Relaxed structures from a DFT study of these cases:
- the reaction Ga* + TMEDA(g) → Ga(TMEDA)* (TMEDA = tetramethylethylenediamine) at a top Ga atom (originally bonded to 5 F) on GaF3(01-12) at its fivefold site
- the reaction Ga(TMEDA)* + 3 F* → Ga vacancy + GaF3(TMEDA)(g) (TMEDA = tetramethylethylenediamine) at a top Ga atom (originally bonded to 5 F) on GaF3(01-12) at its fivefold site
- the reaction Ga* + 3 F* → Ga vacancy + GaF3(g) at a top Ga atom (originally bonded to 5 F) on GaF3(01-12) at its fivefold site
- the reaction Ga* + 3 F* + TMEDA(g) → Ga vacancy + GaF3(TMEDA)(g) (TMEDA = tetramethylethylenediamine) at a top Ga atom (originally bonded to 5 F) on GaF3(01-12) at its fivefold site
- the vacancy left by removing a top Ga atom (originally bonded to 5 F) and 3 F on GaF3(01-12) at its fivefold site
- the etch reaction GaF3(s) + TMEDA(g) → GaF3(TMEDA)(g) (TMEDA = tetramethylethylenediamine) of bulk GaF3 (R-3c)
- a top Ga atom (originally bonded to 5 F) carrying 1 TMEDA (TMEDA = tetramethylethylenediamine) on GaF3(01-12) at its fivefold site

They can include metastable forms and reference structures, such as a clean host or a free molecule. Learned potentials proposed many of the starting structures, and made any amorphous part.

A slab (C6F144Ga48H16N2), relaxed in r2SCAN+rVV10 with the first 56 atoms held:
216
Lattice="14.2072 0 0 0.9766 14.1736 0 0 0 30" pbc="T T F"
F 6.819 0.623 6
F 13.922 0.623 6
F 3.511 4.167 6.001
F 10.614 4.166 6
F 7.306 7.71 6
F 14.411 7.71 6
F 3.999 11.253 6
F 11.103 11.253 6
F 2.131 0.551 7.268
F 9.235 0.551 7.268
F 4.355 1.89 7.332
F 11.459 1.89 7.331
F 5.927 4.095 7.269
F 13.031 4.095 7.268
F 1.047 5.433 7.332
F 8.151 5.433 7.331
F 2.62 7.638 7.269
F 9.723 7.638 7.268
F 4.843 8.977 7.332
F 11.947 8.977 7.331
F 6.415 11.182 7.269
F 13.519 11.181 7.269
F 1.536 12.52 7.332
F 8.639 12.52 7.331
Ga 0.254 0.226 7.605
Ga 7.357 0.226 7.605
Ga 4.05 3.77 7.606
Ga 11.153 3.77 7.605
Ga 0.742 7.313 7.606
Ga 7.846 7.313 7.605
Ga 4.538 10.857 7.606
Ga 11.642 10.857 7.605
Ga 3.792 0.278 8.02
Ga 10.896 0.278 8.02
Ga 0.484 3.821 8.02
Ga 7.588 3.821 8.02
Ga 4.28 7.365 8.02
Ga 11.384 7.365 8.02
Ga 0.973 10.908 8.02
Ga 8.076 10.908 8.02
F 7.137 2.047 8.249
F 14.241 2.047 8.249
F 2.252 3.317 8.225
F 9.355 3.317 8.225
F 3.829 5.591 8.25
F 10.933 5.591 8.249
F 6.048 6.86 8.226
F 13.151 6.86 8.225
F 7.626 9.134 8.249
F 14.729 9.134 8.25
F 2.74 10.403 8.226
F 9.844 10.403 8.225
F 4.318 12.678 8.249
F 11.421 12.678 8.249
F 6.536 13.947 8.225
F 13.639 13.947 8.225
F 4.569 3.44 9.461
F 11.685 3.437 9.454
F 1.225 7.031 9.527
F 8.346 7.025 9.506
F 5.061 10.535 9.46
F 12.17 10.527 9.456
F 1.753 14.067 9.457
F 8.855 14.071 9.459
F 3.405 0.88 9.707
F 10.511 0.88 9.707
F 7.21 4.418 9.707
F 14.314 4.425 9.707
F 3.935 7.981 9.706
F 11.068 7.972 9.721
F 7.685 11.506 9.705
F 14.784 11.508 9.703
F 5.756 0.888 10.848
F 12.86 0.88 10.846
F 8.114 2.233 10.85
F 9.569 4.416 10.837
F 2.936 11.524 10.82
F 10.043 11.517 10.831
F 1.011 2.236 10.856
F 2.462 4.416 10.853
F 4.835 5.779 10.862
F 11.953 5.781 10.874
F 6.289 7.995 10.944
F 1.497 9.319 10.947
F 8.605 9.326 10.918
F 5.281 12.88 10.87
F 12.388 12.874 10.869
F 13.4 7.991 10.991
Ga 0.459 0.466 11.196
Ga 7.561 0.469 11.205
Ga 4.27 4.015 11.211
Ga 11.373 4.015 11.194
Ga 4.735 11.099 11.206
Ga 11.841 11.092 11.194
Ga 8.089 7.545 11.318
Ga 0.987 7.54 11.359
Ga 4.016 0.477 11.475
Ga 11.116 0.474 11.473
Ga 0.717 4.007 11.464
Ga 7.823 4.006 11.469
Ga 4.534 7.563 11.463
Ga 11.642 7.557 11.502
Ga 1.194 11.105 11.452
Ga 8.293 11.104 11.464
F 2.202 0.061 11.829
F 9.31 0.06 11.832
F 3.727 2.303 11.839
F 10.841 2.302 11.834
F 6.009 3.577 11.816
F 13.116 3.574 11.815
F 7.522 5.816 11.841
F 2.757 7.082 11.812
F 9.857 7.089 11.808
F 4.204 9.395 11.829
F 6.479 10.702 11.83
F 13.59 10.696 11.825
F 0.902 12.938 11.824
F 8.001 12.94 11.816
F 0.43 5.804 11.885
F 11.326 9.398 11.856
F 7.181 1.106 12.973
F 14.279 1.11 12.963
F 3.874 4.639 12.987
F 10.986 4.652 12.958
F 11.452 11.741 12.962
F 4.34 11.762 12.967
F 7.88 8.099 13.12
F 4.547 0.135 13.237
F 11.643 0.114 13.236
F 1.262 3.636 13.227
F 8.365 3.598 13.205
F 5.025 7.211 13.217
F 0.803 8.036 13.188
F 1.779 10.821 13.191
F 8.834 10.819 13.209
F 12.143 7.257 13.266
F 8.712 5.887 14.337
F 13.826 11.734 14.326
F 2.461 1.043 14.428
F 11.972 2.418 14.438
F 6.26 4.533 14.404
F 13.352 4.555 14.394
F 5.319 9.567 14.421
F 6.706 11.737 14.433
F 9.577 1.008 14.487
F 4.817 2.441 14.499
F 10.201 8.242 14.517
F 2.052 13.085 14.464
F 9.094 13.096 14.463
Ga 0.663 0.7 14.635
Ga 11.553 4.21 14.626
F 1.573 5.92 14.632
F 3.037 8.126 14.65
Ga 4.914 11.347 14.647
Ga 12.038 11.388 14.637
Ga 7.751 0.712 14.663
Ga 4.458 4.246 14.671
F 12.439 9.587 14.837
Ga 8.388 7.689 14.934
Ga 0.938 4.178 15.05
Ga 8.081 4.244 15.04
Ga 1.411 11.354 14.996
Ga 4.254 0.679 15.093
Ga 11.381 0.687 15.088
Ga 1.26 7.736 15.074
Ga 4.866 7.776 15.056
Ga 8.488 11.321 15.053
F 6.61 7.202 15.234
Ga 11.85 7.731 15.173
F 0.867 9.57 15.248
F 13.239 0.223 15.347
F 13.651 7.24 15.253
F 8.019 9.527 15.328
F 10.374 10.963 15.313
F 6.103 0.264 15.383
F 0.496 2.343 15.426
F 7.615 2.372 15.415
F 9.944 3.743 15.366
F 2.805 3.795 15.413
F 4.335 5.909 15.447
F 11.387 5.879 15.43
F 3.267 10.899 15.376
F 4.746 13.008 15.439
F 11.919 13.014 15.489
F 8.942 7.335 16.581
F 0.98 11.834 16.634
F 3.859 1.217 16.706
F 11.099 1.265 16.709
F 0.384 4.577 16.684
F 7.683 4.694 16.674
F 4.739 8.376 16.712
F 8.221 11.878 16.692
H 13.608 9.245 16.925
H 2.071 5.658 17.244
N 1.432 7.687 17.182
N 11.897 8.063 17.221
H 9.993 9.003 17.21
H 11.388 10.123 17.21
H 3.378 6.887 17.338
H 2.925 9.175 17.323
H 13.984 6.435 17.397
C 2.373 6.62 17.639
C 13.278 8.498 17.643
C 10.99 9.19 17.597
H 1.278 9.793 17.565
H 12.076 6.008 17.773
H 10.428 6.667 17.806
C 14.312 7.383 17.807
C 1.951 8.966 17.755
C 11.472 6.874 18.023
H 13.147 9.012 18.599
H 2.338 6.579 18.731
H 10.952 9.252 18.686
H 2.067 8.826 18.833
H 14.508 7.226 18.872
H 11.598 7.117 19.081

A slab (C6F144Ga48H16N2), relaxed in r2SCAN+rVV10 with the first 56 atoms held:
216
Lattice="14.2072 0 0 0.9766 14.1736 0 0 0 30" pbc="T T F"
F 6.819 0.623 6
F 13.922 0.623 6
F 3.511 4.167 6.001
F 10.614 4.166 6
F 7.306 7.71 6
F 14.411 7.71 6
F 3.999 11.253 6
F 11.103 11.253 6
F 2.131 0.551 7.268
F 9.235 0.551 7.268
F 4.355 1.89 7.332
F 11.459 1.89 7.331
F 5.927 4.095 7.269
F 13.031 4.095 7.268
F 1.047 5.433 7.332
F 8.151 5.433 7.331
F 2.62 7.638 7.269
F 9.723 7.638 7.268
F 4.843 8.977 7.332
F 11.947 8.977 7.331
F 6.415 11.182 7.269
F 13.519 11.181 7.269
F 1.536 12.52 7.332
F 8.639 12.52 7.331
Ga 0.254 0.226 7.605
Ga 7.357 0.226 7.605
Ga 4.05 3.77 7.606
Ga 11.153 3.77 7.605
Ga 0.742 7.313 7.606
Ga 7.846 7.313 7.605
Ga 4.538 10.857 7.606
Ga 11.642 10.857 7.605
Ga 3.792 0.278 8.02
Ga 10.896 0.278 8.02
Ga 0.484 3.821 8.02
Ga 7.588 3.821 8.02
Ga 4.28 7.365 8.02
Ga 11.384 7.365 8.02
Ga 0.973 10.908 8.02
Ga 8.076 10.908 8.02
F 7.137 2.047 8.249
F 14.241 2.047 8.249
F 2.252 3.317 8.225
F 9.355 3.317 8.225
F 3.829 5.591 8.25
F 10.933 5.591 8.249
F 6.048 6.86 8.226
F 13.151 6.86 8.225
F 7.626 9.134 8.249
F 14.729 9.134 8.25
F 2.74 10.403 8.226
F 9.844 10.403 8.225
F 4.318 12.678 8.249
F 11.421 12.678 8.249
F 6.536 13.947 8.225
F 13.639 13.947 8.225
F 11.678 3.443 9.459
F 4.553 3.464 9.491
F 1.215 7.038 9.54
F 8.384 6.985 9.454
F 5.066 10.532 9.457
F 12.161 10.534 9.466
F 1.755 14.063 9.455
F 8.856 14.075 9.465
F 3.416 0.879 9.709
F 10.513 0.881 9.707
F 7.224 4.425 9.71
F 14.322 4.431 9.705
F 3.896 7.974 9.698
F 11.038 7.978 9.711
F 7.697 11.517 9.706
F 14.793 11.493 9.711
F 12.866 0.882 10.844
F 1.01 2.234 10.845
F 9.57 4.433 10.848
F 6.268 7.98 10.816
F 2.94 11.52 10.835
F 5.771 0.882 10.859
F 8.133 2.239 10.871
F 2.475 4.426 10.91
F 4.833 5.774 10.892
F 11.915 5.789 10.867
F 8.603 9.337 10.86
F 10.045 11.523 10.852
F 5.297 12.875 10.855
F 12.393 12.876 10.869
F 13.384 7.994 10.989
F 1.494 9.315 10.961
Ga 0.467 0.463 11.196
Ga 7.574 0.471 11.214
Ga 11.371 4.013 11.208
Ga 8.062 7.555 11.195
Ga 4.742 11.103 11.201
Ga 11.848 11.099 11.213
Ga 4.279 4.008 11.279
Ga 0.975 7.542 11.383
Ga 4.523 7.563 11.439
Ga 4.025 0.468 11.475
Ga 11.125 0.476 11.472
Ga 0.716 4.007 11.458
Ga 7.833 4.015 11.478
Ga 11.621 7.565 11.478
Ga 1.198 11.1 11.473
Ga 8.303 11.107 11.472
F 2.212 0.05 11.823
F 9.318 0.055 11.833
F 10.834 2.303 11.835
F 6.042 3.564 11.82
F 13.109 3.581 11.812
F 7.54 5.847 11.839
F 2.756 7.095 11.84
F 9.807 7.144 11.811
F 4.216 9.396 11.808
F 11.305 9.397 11.842
F 6.493 10.697 11.824
F 13.59 10.701 11.843
F 0.906 12.933 11.823
F 8.017 12.936 11.841
F 3.733 2.282 11.852
F 0.411 5.806 11.878
F 0.086 1.091 12.961
F 7.204 1.106 12.989
F 10.99 4.644 12.98
F 7.705 8.202 12.961
F 4.371 11.769 12.962
F 11.46 11.751 12.977
F 3.984 4.574 13.077
F 4.564 0.1 13.23
F 11.655 0.132 13.233
F 1.22 3.611 13.207
F 8.399 3.671 13.229
F 12.111 7.197 13.231
F 5.111 7.27 13.172
F 0.768 8.043 13.205
F 1.765 10.795 13.216
F 8.834 10.766 13.233
F 5.375 9.577 14.314
F 6.323 4.544 14.419
F 10.08 8.16 14.42
F 13.845 11.721 14.431
F 2.06 13.055 14.441
F 2.476 1.006 14.463
F 9.577 1.022 14.478
F 4.878 2.39 14.471
F 11.94 2.437 14.479
F 13.346 4.561 14.458
F 8.712 5.98 14.494
F 12.429 9.545 14.476
F 6.761 11.689 14.471
F 9.139 13.069 14.482
Ga 0.667 0.661 14.636
F 1.516 5.915 14.579
Ga 8.3 7.784 14.634
F 3.013 8.146 14.635
Ga 4.954 11.349 14.64
Ga 7.771 0.693 14.674
Ga 11.543 4.236 14.67
Ga 12.052 11.34 14.653
Ga 4.526 4.199 14.841
Ga 0.932 4.154 15.03
Ga 4.856 7.841 14.988
Ga 1.442 11.319 15.043
Ga 4.282 0.671 15.08
Ga 11.383 0.668 15.092
Ga 8.075 4.22 15.084
Ga 1.227 7.72 15.112
Ga 11.85 7.767 15.063
Ga 8.559 11.306 15.091
F 13.232 0.193 15.342
F 2.765 3.735 15.297
F 4.399 6.017 15.295
F 6.68 7.292 15.309
F 13.624 7.262 15.316
F 0.854 9.556 15.337
F 6.137 0.227 15.388
F 0.469 2.307 15.398
F 7.618 2.362 15.448
F 9.916 3.767 15.397
F 11.367 5.904 15.439
F 8.103 9.452 15.417
F 3.324 10.862 15.352
F 10.413 10.877 15.368
F 4.788 13.002 15.443
F 11.88 13 15.445
H 2.502 5.775 16.596
F 4.828 8.529 16.62
F 3.938 1.221 16.709
F 11.069 1.225 16.714
F 0.566 4.486 16.725
F 7.696 4.758 16.71
F 11.509 8.308 16.696
F 8.223 11.849 16.714
F 1.159 11.874 16.681
H 4.647 4.152 16.77
H 3.546 7.078 17.163
N 1.536 7.543 17.188
H 2.853 9.212 17.224
C 2.633 6.53 17.356
H 14.151 6.194 17.585
H 13.733 7.917 17.727
H 1.185 9.561 17.741
H 3.401 3.351 17.805
C 1.995 8.839 17.772
C 4.299 3.953 17.902
H 5.577 6.477 17.926
C 14.496 7.166 17.914
H 5.145 3.36 18.246
N 4.119 5.106 18.661
C 2.821 5.784 18.676
H 2.04 5.035 18.815
C 5.296 5.938 18.84
H 2.284 8.669 18.812
H 0.508 7.142 18.984
H 6.139 5.307 19.121
H 2.82 6.452 19.54
H 5.113 6.666 19.629

A slab (C6F144Ga48H16N2), relaxed in r2SCAN+rVV10 with the first 56 atoms held:
216
Lattice="14.2072 0 0 0.9766 14.1736 0 0 0 30" pbc="T T F"
F 6.819 0.623 6
F 13.922 0.623 6
F 3.511 4.167 6.001
F 10.614 4.166 6
F 7.306 7.71 6
F 14.411 7.71 6
F 3.999 11.253 6
F 11.103 11.253 6
F 2.131 0.551 7.268
F 9.235 0.551 7.268
F 4.355 1.89 7.332
F 11.459 1.89 7.331
F 5.927 4.095 7.269
F 13.031 4.095 7.268
F 1.047 5.433 7.332
F 8.151 5.433 7.331
F 2.62 7.638 7.269
F 9.723 7.638 7.268
F 4.843 8.977 7.332
F 11.947 8.977 7.331
F 6.415 11.182 7.269
F 13.519 11.181 7.269
F 1.536 12.52 7.332
F 8.639 12.52 7.331
Ga 0.254 0.226 7.605
Ga 7.357 0.226 7.605
Ga 4.05 3.77 7.606
Ga 11.153 3.77 7.605
Ga 0.742 7.313 7.606
Ga 7.846 7.313 7.605
Ga 4.538 10.857 7.606
Ga 11.642 10.857 7.605
Ga 3.792 0.278 8.02
Ga 10.896 0.278 8.02
Ga 0.484 3.821 8.02
Ga 7.588 3.821 8.02
Ga 4.28 7.365 8.02
Ga 11.384 7.365 8.02
Ga 0.973 10.908 8.02
Ga 8.076 10.908 8.02
F 7.137 2.047 8.249
F 14.241 2.047 8.249
F 2.252 3.317 8.225
F 9.355 3.317 8.225
F 3.829 5.591 8.25
F 10.933 5.591 8.249
F 6.048 6.86 8.226
F 13.151 6.86 8.225
F 7.626 9.134 8.249
F 14.729 9.134 8.25
F 2.74 10.403 8.226
F 9.844 10.403 8.225
F 4.318 12.678 8.249
F 11.421 12.678 8.249
F 6.536 13.947 8.225
F 13.639 13.947 8.225
F 11.678 3.443 9.459
F 4.553 3.464 9.492
F 1.215 7.038 9.54
F 8.384 6.985 9.453
F 5.066 10.532 9.456
F 12.161 10.534 9.466
F 1.755 14.063 9.454
F 8.856 14.075 9.465
F 3.416 0.879 9.708
F 10.514 0.881 9.707
F 7.225 4.425 9.71
F 14.322 4.43 9.705
F 3.896 7.974 9.698
F 11.039 7.978 9.711
F 7.697 11.516 9.706
F 14.793 11.493 9.711
F 12.866 0.882 10.844
F 1.01 2.234 10.845
F 9.571 4.432 10.848
F 6.268 7.98 10.815
F 2.94 11.519 10.834
F 5.771 0.882 10.859
F 8.133 2.238 10.871
F 2.475 4.426 10.91
F 4.833 5.773 10.892
F 11.915 5.789 10.867
F 8.603 9.337 10.86
F 10.045 11.522 10.852
F 5.296 12.875 10.854
F 12.393 12.876 10.869
F 13.384 7.993 10.989
F 1.494 9.315 10.961
Ga 0.467 0.462 11.196
Ga 7.573 0.47 11.214
Ga 11.372 4.013 11.208
Ga 8.062 7.554 11.195
Ga 4.742 11.103 11.2
Ga 11.848 11.099 11.214
Ga 4.279 4.008 11.28
Ga 0.975 7.542 11.383
Ga 4.524 7.562 11.438
Ga 4.025 0.468 11.475
Ga 11.125 0.475 11.473
Ga 0.717 4.007 11.458
Ga 7.833 4.014 11.478
Ga 11.622 7.565 11.479
Ga 1.198 11.099 11.473
Ga 8.303 11.107 11.472
F 2.212 0.05 11.822
F 9.318 0.055 11.833
F 10.834 2.302 11.835
F 6.042 3.563 11.819
F 13.11 3.581 11.811
F 7.541 5.847 11.839
F 2.756 7.094 11.839
F 9.807 7.144 11.81
F 4.216 9.395 11.807
F 11.305 9.397 11.842
F 6.493 10.697 11.823
F 13.59 10.701 11.842
F 0.906 12.932 11.823
F 8.017 12.935 11.841
F 3.733 2.281 11.852
F 0.411 5.806 11.878
F 0.086 1.091 12.961
F 7.205 1.105 12.99
F 10.99 4.643 12.98
F 7.706 8.202 12.96
F 4.37 11.769 12.962
F 11.46 11.75 12.978
F 3.985 4.573 13.078
F 4.564 0.1 13.23
F 11.655 0.131 13.233
F 1.22 3.61 13.206
F 8.4 3.669 13.229
F 12.112 7.196 13.231
F 5.112 7.269 13.172
F 0.769 8.043 13.205
F 1.765 10.795 13.216
F 8.834 10.766 13.233
F 5.375 9.577 14.311
F 6.324 4.543 14.417
F 10.08 8.159 14.42
F 13.845 11.721 14.431
F 2.06 13.054 14.441
F 2.476 1.006 14.461
F 9.577 1.021 14.479
F 4.878 2.389 14.471
F 11.94 2.436 14.479
F 13.346 4.56 14.456
F 8.713 5.978 14.493
F 12.428 9.544 14.476
F 6.76 11.688 14.469
F 9.138 13.068 14.485
Ga 0.667 0.66 14.636
F 1.517 5.915 14.579
Ga 8.301 7.782 14.633
F 3.014 8.147 14.635
Ga 4.954 11.348 14.639
Ga 7.771 0.692 14.676
Ga 11.543 4.236 14.67
Ga 12.052 11.339 14.654
Ga 4.527 4.199 14.843
Ga 0.932 4.154 15.03
Ga 4.857 7.841 14.987
Ga 1.441 11.318 15.044
Ga 4.282 0.671 15.08
Ga 11.383 0.668 15.092
Ga 8.075 4.22 15.084
Ga 1.228 7.719 15.113
Ga 11.85 7.766 15.063
Ga 8.558 11.305 15.092
F 13.232 0.193 15.342
F 2.765 3.735 15.298
F 4.399 6.019 15.294
F 6.681 7.291 15.307
F 13.625 7.261 15.317
F 0.854 9.556 15.337
F 6.136 0.227 15.389
F 0.469 2.307 15.398
F 7.619 2.362 15.448
F 9.916 3.766 15.397
F 11.368 5.903 15.439
F 8.104 9.45 15.416
F 3.324 10.861 15.351
F 10.412 10.877 15.369
F 4.788 13.001 15.442
F 11.88 12.999 15.445
H 2.504 5.774 16.597
F 4.831 8.534 16.618
F 3.936 1.22 16.709
F 11.07 1.224 16.715
F 0.564 4.486 16.724
F 7.695 4.759 16.709
F 11.509 8.307 16.696
F 8.219 11.845 16.714
F 1.159 11.873 16.682
H 4.654 4.157 16.768
H 3.549 7.077 17.163
N 1.539 7.543 17.188
H 2.856 9.213 17.223
C 2.636 6.529 17.357
H 14.153 6.194 17.586
H 13.736 7.918 17.728
H 1.187 9.561 17.742
H 3.406 3.352 17.801
C 1.998 8.839 17.772
C 4.303 3.956 17.901
H 5.567 6.495 17.938
C 14.499 7.166 17.915
H 5.15 3.362 18.244
N 4.121 5.106 18.663
C 2.823 5.784 18.677
H 2.043 5.035 18.816
C 5.297 5.939 18.845
H 2.288 8.668 18.811
H 0.511 7.143 18.984
H 6.145 5.307 19.108
H 2.822 6.452 19.541
H 5.119 6.653 19.649

A slab (C6F144Ga48H16N2), relaxed in r2SCAN+rVV10 with the first 56 atoms held:
216
Lattice="14.2072 0 0 0.9766 14.1736 0 0 0 30" pbc="T T F"
F 6.819 0.623 6
F 13.922 0.623 6
F 3.511 4.167 6.001
F 10.614 4.166 6
F 7.306 7.71 6
F 14.411 7.71 6
F 3.999 11.253 6
F 11.103 11.253 6
F 2.131 0.551 7.268
F 9.235 0.551 7.268
F 4.355 1.89 7.332
F 11.459 1.89 7.331
F 5.927 4.095 7.269
F 13.031 4.095 7.268
F 1.047 5.433 7.332
F 8.151 5.433 7.331
F 2.62 7.638 7.269
F 9.723 7.638 7.268
F 4.843 8.977 7.332
F 11.947 8.977 7.331
F 6.415 11.182 7.269
F 13.519 11.181 7.269
F 1.536 12.52 7.332
F 8.639 12.52 7.331
Ga 0.254 0.226 7.605
Ga 7.357 0.226 7.605
Ga 4.05 3.77 7.606
Ga 11.153 3.77 7.605
Ga 0.742 7.313 7.606
Ga 7.846 7.313 7.605
Ga 4.538 10.857 7.606
Ga 11.642 10.857 7.605
Ga 3.792 0.278 8.02
Ga 10.896 0.278 8.02
Ga 0.484 3.821 8.02
Ga 7.588 3.821 8.02
Ga 4.28 7.365 8.02
Ga 11.384 7.365 8.02
Ga 0.973 10.908 8.02
Ga 8.076 10.908 8.02
F 7.137 2.047 8.249
F 14.241 2.047 8.249
F 2.252 3.317 8.225
F 9.355 3.317 8.225
F 3.829 5.591 8.25
F 10.933 5.591 8.249
F 6.048 6.86 8.226
F 13.151 6.86 8.225
F 7.626 9.134 8.249
F 14.729 9.134 8.25
F 2.74 10.403 8.226
F 9.844 10.403 8.225
F 4.318 12.678 8.249
F 11.421 12.678 8.249
F 6.536 13.947 8.225
F 13.639 13.947 8.225
F 4.573 3.444 9.466
F 11.676 3.443 9.459
F 1.214 7.04 9.543
F 8.378 6.985 9.455
F 5.065 10.532 9.46
F 12.162 10.535 9.465
F 1.757 14.068 9.456
F 8.854 14.076 9.466
F 3.42 0.877 9.712
F 10.515 0.88 9.708
F 7.215 4.423 9.709
F 14.322 4.422 9.708
F 3.908 7.972 9.704
F 11.039 7.979 9.71
F 7.695 11.515 9.706
F 14.796 11.497 9.71
F 12.869 0.884 10.844
F 9.566 4.427 10.847
F 6.264 7.976 10.833
F 2.945 11.517 10.837
F 10.043 11.522 10.847
F 5.769 0.883 10.865
F 1.021 2.235 10.857
F 8.118 2.241 10.872
F 2.47 4.418 10.861
F 4.837 5.776 10.873
F 11.917 5.787 10.864
F 8.603 9.335 10.859
F 5.297 12.873 10.869
F 12.394 12.877 10.868
F 13.386 7.992 10.993
F 1.497 9.315 10.964
Ga 0.467 0.465 11.2
Ga 7.573 0.468 11.218
Ga 4.272 4.009 11.221
Ga 11.373 4.012 11.208
Ga 8.063 7.555 11.199
Ga 4.744 11.098 11.206
Ga 11.847 11.099 11.213
Ga 0.976 7.544 11.392
Ga 4.026 0.469 11.483
Ga 11.128 0.475 11.474
Ga 0.722 4.005 11.47
Ga 7.827 4.016 11.476
Ga 4.525 7.559 11.457
Ga 11.622 7.564 11.476
Ga 1.198 11.101 11.47
Ga 8.304 11.105 11.472
F 2.214 0.053 11.827
F 9.319 0.055 11.831
F 3.741 2.295 11.844
F 10.835 2.301 11.834
F 6.021 3.587 11.825
F 13.118 3.571 11.806
F 7.534 5.846 11.837
F 2.759 7.084 11.834
F 9.806 7.139 11.805
F 4.225 9.39 11.829
F 11.304 9.397 11.837
F 6.496 10.689 11.823
F 13.591 10.7 11.837
F 0.907 12.936 11.821
F 8.016 12.933 11.842
F 0.421 5.801 11.883
F 0.093 1.105 12.964
F 7.204 1.103 12.993
F 3.908 4.623 13.001
F 10.986 4.637 12.973
F 7.697 8.199 12.962
F 4.378 11.748 12.975
F 11.453 11.754 12.973
F 4.564 0.118 13.241
F 11.664 0.135 13.232
F 1.282 3.642 13.224
F 8.375 3.664 13.227
F 5.076 7.247 13.212
F 12.109 7.196 13.225
F 0.786 8.03 13.215
F 1.773 10.807 13.208
F 8.837 10.764 13.231
F 13.364 4.568 14.344
F 6.29 4.493 14.447
F 10.074 8.15 14.399
F 5.361 9.544 14.435
F 13.837 11.738 14.399
F 2.064 13.07 14.427
F 2.486 1.012 14.454
F 9.583 1.016 14.462
F 4.833 2.416 14.494
F 11.971 2.437 14.488
F 8.703 5.97 14.453
F 12.419 9.551 14.473
F 6.752 11.668 14.452
F 9.129 13.067 14.493
Ga 0.676 0.675 14.639
Ga 8.298 7.771 14.633
Ga 12.048 11.346 14.65
Ga 7.778 0.693 14.679
Ga 4.469 4.211 14.695
Ga 11.577 4.24 14.658
F 1.544 5.928 14.65
F 3.017 8.113 14.677
Ga 4.948 11.331 14.657
Ga 1.43 11.341 15.028
Ga 4.274 0.659 15.104
Ga 11.388 0.675 15.092
Ga 0.93 4.184 15.052
Ga 8.09 4.214 15.083
Ga 4.848 7.781 15.059
Ga 11.84 7.768 15.057
Ga 8.55 11.296 15.09
Ga 1.214 7.742 15.158
F 13.244 0.216 15.348
F 6.683 7.269 15.31
F 13.613 7.265 15.301
F 0.833 9.583 15.298
F 6.131 0.244 15.382
F 0.521 2.327 15.399
F 2.812 3.808 15.421
F 9.937 3.761 15.361
F 4.436 5.916 15.361
F 11.385 5.898 15.434
F 8.106 9.438 15.414
F 3.304 10.869 15.358
F 10.407 10.887 15.368
F 11.887 13.004 15.444
F 7.634 2.36 15.452
F 4.792 12.989 15.452
F 3.921 1.215 16.721
F 11.052 1.223 16.711
F 14.514 4.504 16.672
F 7.745 4.789 16.693
H 3.136 6.539 16.685
F 4.776 8.329 16.729
F 11.468 8.316 16.679
F 8.184 11.832 16.707
F 1.124 11.911 16.657
N 1.449 7.652 17.222
H 1.808 5.609 17.342
H 2.934 9.172 17.252
C 2.394 6.512 17.463
H 13.955 6.451 17.622
H 1.275 9.726 17.609
H 13.67 8.203 17.732
C 2.001 8.932 17.751
C 14.374 7.4 17.94
H 2.26 3.957 18.549
N 3.963 5.191 18.651
C 3.184 6.425 18.762
H 3.878 7.262 18.832
H 2.188 8.814 18.818
H 3.776 3.119 18.864
H 5.817 6.111 18.95
H 14.58 7.371 19.011
C 3.208 4.024 19.084
H 5.799 4.365 19.196
C 5.234 5.284 19.353
H 2.544 6.429 19.661
H 2.993 4.049 20.167
H 5.107 5.43 20.44
